Relaxed structures: P-3m1 MgI2(0001) on P-31m PbSb2O6(10-11)

5 cells of MgI2(0001) on 2 of PbSb2O6(10-11), with [1-100] along [2-1-1-3]; the film is strained by +4.8% and −4.3% in the plane and +0.1% along its normal. The learned potential PET-MAD placed the film on the substrate, for up to three pairs of terminations. DFT then relaxed up to 6 Å on each side of the interface, with the rest of the substrate held and the rest of the film rigid, and the same atoms of each slab alone.

The interface (30 I, 15 Mg, 72 O, 12 Pb and 24 Sb atoms), relaxed in r2SCAN+rVV10:
153
Lattice="2.6566 7.0566 0 -10.6265 0 0 0 0 53.76" pbc="T T F"
O -6.848 2.981 7.192
O -1.534 2.981 7.192
O -5.779 0.245 7.282
O -0.466 0.245 7.282
Sb -5.314 1.946 7.908
Sb -0.001 1.946 7.908
O -4.271 3.649 7.881
O 1.043 3.649 7.881
Pb -5.054 6.233 8.228
Pb 0.26 6.233 8.228
O -8.862 1.343 8.665
O -3.549 1.343 8.665
Sb -7.916 3.119 8.832
Sb -2.603 3.119 8.832
O -7.32 4.975 9.273
O -2.007 4.975 9.273
O -6.313 2.139 9.584
O -1 2.139 9.584
O -4.318 6.104 10.576
O 0.995 6.104 10.576
O -8.633 3.312 10.705
O -3.32 3.312 10.705
Sb -7.963 5.131 11.154
Sb -2.65 5.131 11.154
O -6.972 6.834 11.467
O -1.659 6.834 11.467
Pb -5.28 2.14 11.808
Pb 0.033 2.14 11.808
O -6.321 4.439 12.056
O -1.008 4.439 12.056
Sb -5.313 6.14 12.337
Sb 0 6.14 12.337
O -7.329 0.922 12.778
O -2.016 0.922 12.778
O -3.664 5.163 12.898
O 1.649 5.163 12.898
O -9.619 2.06 14.102
O -4.305 2.06 14.102
O -5.954 6.301 14.221
O -0.641 6.301 14.221
Sb -7.97 1.083 14.663
Sb -2.657 1.083 14.663
O -6.962 2.784 14.943
O -1.649 2.784 14.943
Pb -7.97 5.112 15.244
Pb -2.657 5.112 15.244
O -6.321 0.383 15.545
O -1.008 0.383 15.545
Sb -5.313 2.084 15.826
Sb 0 2.084 15.826
O -4.672 3.923 16.267
O 0.641 3.923 16.267
O -8.978 1.107 16.386
O -3.664 1.107 16.386
O -6.962 5.061 17.59
O -1.649 5.061 17.59
O -5.954 2.245 17.71
O -0.641 2.245 17.71
Sb -5.313 4.084 18.151
Sb 0 4.084 18.151
O -4.305 5.785 18.432
O 1.008 5.785 18.432
Pb -7.97 1.056 18.733
Pb -2.657 1.056 18.733
O -8.978 3.383 19.033
O -3.664 3.383 19.033
Sb -7.97 5.084 19.314
Sb -2.657 5.084 19.314
O -7.329 6.923 19.756
O -2.016 6.923 19.756
O -6.321 4.107 19.875
O -1.008 4.107 19.875
O -6.962 1.005 21.079
O -1.649 1.005 21.079
O -8.611 5.245 21.198
O -3.298 5.245 21.198
Sb -5.313 0.028 21.64
Sb 0 0.028 21.64
O -9.617 1.729 21.916
O -4.311 1.727 21.909
Pb -0.037 4.026 22.137
Pb -5.344 4.034 22.162
O -6.318 6.395 22.52
O -0.997 6.391 22.503
Sb -7.974 1.039 22.82
Sb -2.669 1.037 22.807
O -2.018 2.868 23.228
O -7.289 2.852 23.27
O -6.313 0.058 23.39
O -0.996 0.074 23.393
O 1.022 4.036 24.344
O -4.35 4.02 24.395
O -8.613 1.211 24.7
O -3.303 1.205 24.678
Sb -8.01 3.064 25.131
Sb -2.72 3.061 25.095
O -7.066 4.832 25.33
O -1.78 4.835 25.256
Pb -2.894 7.003 25.73
Pb 2.411 7.018 25.703
O -1.028 2.529 25.999
Sb -0.008 4.244 25.988
O -6.361 2.518 26.104
Sb -5.308 4.218 26.096
O 0.445 5.968 26.547
O -4.79 5.929 26.645
O -9.111 3.234 26.75
O -3.751 3.182 26.756
I -8.555 1.086 29.508
I -1.627 2.496 29.525
I -5.406 3.909 29.545
I -2.162 6.723 29.483
I 1.57 5.325 29.605
Mg -0.207 0.619 31.219
Mg -3.926 2.005 31.164
Mg -7.7 3.422 31.228
Mg -0.753 4.835 31.204
Mg -4.496 6.292 31.165
I -6.236 1.548 32.844
I -3.078 4.385 32.825
I -2.543 0.146 32.868
I 0.644 2.954 32.905
I -6.764 5.792 32.891
I -8.587 1.006 36.398
I -1.68 2.417 36.398
I -5.399 3.828 36.398
I 1.508 5.24 36.398
I -2.211 6.651 36.398
Mg -0.259 0.545 38.066
Mg -3.979 1.956 38.066
Mg -7.698 3.367 38.066
Mg -0.79 4.779 38.066
Mg -4.51 6.19 38.066
I -2.557 0.087 39.733
I -6.276 1.498 39.733
I 0.631 2.909 39.733
I -3.088 4.32 39.733
I -6.808 5.732 39.733
I -8.601 0.97 43.251
I -1.694 2.382 43.251
I -5.413 3.793 43.251
I 1.494 5.205 43.251
I -2.225 6.616 43.251
Mg -0.274 0.509 44.911
Mg -3.993 1.92 44.911
Mg -7.713 3.332 44.911
Mg -0.805 4.743 44.911
Mg -4.525 6.154 44.911
I -2.576 0.044 46.564
I -6.295 1.455 46.564
I 0.612 2.866 46.564
I -3.107 4.278 46.564
I -6.827 5.689 46.564

The strained slab of P-3m1 MgI2(0001) alone (30 I and 15 Mg atoms), relaxed in r2SCAN+rVV10:
45
Lattice="2.6566 7.0566 0 -10.6265 0 0 0 0 30.24" pbc="T T F"
I -8.562 1.066 6.629
I -1.655 2.478 6.629
I -5.374 3.889 6.629
I 1.533 5.3 6.629
I -2.186 6.712 6.629
Mg -0.236 0.605 8.287
Mg -3.955 2.016 8.287
Mg -7.674 3.428 8.287
Mg -0.767 4.839 8.287
Mg -4.486 6.25 8.287
I -2.535 0.142 9.95
I -6.254 1.553 9.95
I 0.653 2.965 9.95
I -3.067 4.376 9.95
I -6.786 5.787 9.95
I -8.582 1.025 13.445
I -1.674 2.436 13.445
I -5.394 3.847 13.445
I 1.514 5.259 13.445
I -2.206 6.67 13.445
Mg -0.253 0.563 15.113
Mg -3.973 1.975 15.113
Mg -7.692 3.386 15.113
Mg -0.785 4.798 15.113
Mg -4.504 6.209 15.113
I -2.551 0.105 16.78
I -6.271 1.517 16.78
I 0.637 2.928 16.78
I -3.083 4.339 16.78
I -6.802 5.751 16.78
I -8.595 0.989 20.298
I -1.688 2.401 20.298
I -5.407 3.812 20.298
I 1.5 5.223 20.298
I -2.219 6.635 20.298
Mg -0.268 0.528 21.958
Mg -3.988 1.939 21.958
Mg -7.707 3.35 21.958
Mg -0.8 4.762 21.958
Mg -4.519 6.173 21.958
I -2.57 0.063 23.611
I -6.29 1.474 23.611
I 0.618 2.885 23.611
I -3.102 4.297 23.611
I -6.821 5.708 23.611
